Relaxed surfaces of Sb4As3Se (Pm)

Miller indices refer to the conventional cell with roughly a = 7.4 Å, b = 4.0 Å, c = 7.5 Å, beta = 107.2°. A slab's termination, or an adsorbate's site, needn't be the most stable one. Unless it was free, the lattice is the bulk crystal's, which may come from another functional.

A (001) slab (6 As, 8 Sb and 2 Se atoms), relaxed in r2SCAN+rVV10 with the first 8 atoms held:
16
Lattice="4.0002 0 0 0 7.2559 0 0 0 26.343" pbc="T T F"
As 2 5.914 10.619
As 0 2.318 10.711
Sb 0 0.007 12.128
Sb 2 3.582 12.079
Se 2 1.176 14.215
As 0 4.87 14.261
Sb 2 6.089 15.66
Sb 0 2.653 15.803
As 0 7.076 7.091
Se 2 3.425 7.241
Sb 2 0.987 8.513
Sb 0 4.845 8.609
As 0 0.187 17.804
As 2 3.815 17.792
Sb 2 1.427 19.175
Sb 0 5.177 19.232

A (001) slab (6 As, 8 Sb and 2 Se atoms), relaxed in r2SCAN+rVV10 with the first 8 atoms held:
16
Lattice="4.0002 0 0 0 7.2559 0 0 0 26.5388" pbc="T T F"
Se 2 1.176 10.736
As 0 4.87 10.782
Sb 2 6.089 12.181
Sb 0 2.653 12.324
As 2 3.744 14.215
As 0 0.148 14.306
Sb 2 1.412 15.675
Sb 0 5.093 15.724
As 0 2.324 7.031
As 2 5.924 7.006
Sb 2 3.548 8.411
Sb 0 7.161 8.383
Se 2 6.079 17.708
As 0 2.5 17.952
Sb 0 0.169 19.157
Sb 2 2.643 19.768

A (10-1) slab (9 As, 12 Sb and 3 Se atoms), relaxed in r2SCAN+rVV10 with the first 8 atoms held:
24
Lattice="4.0002 0 0 0 8.7135 0 0 0 29.264" pbc="T T F"
Se 2 2.087 13.032
As 2 6.477 13.086
Sb 0 4.465 13.301
Sb 0 8.649 13.304
As 0 4.266 16.004
As 0 8.607 16.004
Sb 2 2.418 16.232
Sb 2 6.76 16.178
Se 2 5.831 6.898
As 2 1.553 7.233
Sb 0 4.097 7.185
Sb 0 8.502 7.427
Sb 2 2.128 9.947
As 0 3.956 9.868
As 0 8.299 10.146
Sb 2 6.502 10.33
Sb 0 4.625 19.198
Se 2 6.538 19.207
Sb 0 0.488 19.259
As 2 2.323 19.3
As 0 0.174 21.901
As 0 4.525 21.86
Sb 2 7.122 22.139
Sb 2 2.757 22.172

A (10-2) slab (9 As, 12 Sb and 3 Se atoms), relaxed in r2SCAN+rVV10 with the first 12 atoms held:
24
Lattice="4.0002 0 0 0 14.226 0 0 0 25.6738" pbc="T T F"
Sb 2 0.886 10.709
Sb 0 7.919 10.749
As 0 2.639 11.316
As 2 9.839 11.386
Sb 0 11.727 12.485
Sb 2 4.842 12.569
As 0 6.619 13.127
Se 2 13.798 13.128
Sb 2 8.817 14.318
Sb 0 1.624 14.357
As 0 10.57 14.925
As 2 3.545 14.995
Sb 0 14.181 7.242
As 2 1.605 7.843
Sb 0 3.876 8.897
Sb 2 11.09 8.982
Se 2 5.615 9.363
As 0 12.792 9.611
Sb 0 5.564 16.06
Sb 2 12.923 16.081
Se 2 7.391 16.637
As 0 0.364 16.71
Sb 2 2.825 17.94
As 0 4.51 18.513
